Relaxed crystal structures

BaNiO3 (P63/mmc), relaxed in r2SCAN:
{"group": "P6_3/mmc", "cell": {"a": 5.65, "c": 4.779}, "sites": [["Ba", "2c", "1/3", "2/3", 0.25], ["Ni", "2a", 0, 0, 0], ["O", "6h", 0.8533, 0.7066, 0.25]]}

CuTaO3 (C2/m), relaxed in r2SCAN:
{"group": "C2/m", "cell": {"a": 9.523, "b": 8.534, "c": 6.762, "beta": 90.21}, "sites": [["Cu", "4g", 0, 0.1542, 0], ["Cu", "4i", 0.2187, 0, 0.2034], ["Ta", "4h", 0, 0.2005, 0.5], ["Ta", "4i", 0.252, 0, 0.7294], ["O", "4i", 0.1287, 0, 0.4431], ["O", "4i", 0.3185, 0, 0.9793], ["O", "8j", 0.0958, 0.1631, 0.7588], ["O", "8j", 0.1312, 0.3386, 0.3915]]}

SrBiO3 (P21/c), relaxed in r2SCAN:
{"group": "P2_1/c", "cell": {"a": 5.947, "b": 6.128, "c": 10.363, "beta": 124.94}, "sites": [["Sr", "4e", 0.2366, 0.0502, 0.7507], ["Bi", "2a", 0, 0, 0], ["Bi", "2d", 0.5, 0, 0.5], ["O", "4e", 0.1298, 0.2154, 0.4413], ["O", "4e", 0.2345, 0.6932, 0.4476], ["O", "4e", 0.3419, 0.0417, 0.2376]]}

ZnGeO3 (R-3), relaxed in r2SCAN:
{"group": "R-3", "cell": {"a": 4.966, "c": 13.852}, "sites": [["Zn", "6c", 0, 0, 0.1326], ["Ge", "6c", 0, 0, 0.3437], ["O", "18f", 0.015, 0.3765, 0.9237]]}

ZnGeO3 (R3c), relaxed in r2SCAN:
{"group": "R3c", "cell": {"a": 5.016, "c": 13.051}, "sites": [["Zn", "6a", 0, 0, 0.2859], ["Ge", "6a", 0, 0, 0.0097], ["O", "18b", 0.0542, 0.345, 0.0826]]}

MgGeO3 (R3c), relaxed in r2SCAN:
{"group": "R3c", "cell": {"a": 4.99, "c": 13.146}, "sites": [["Mg", "6a", 0, 0, 0.289], ["Ge", "6a", 0, 0, 0.0014], ["O", "18b", 0.0524, 0.3487, 0.0691]]}
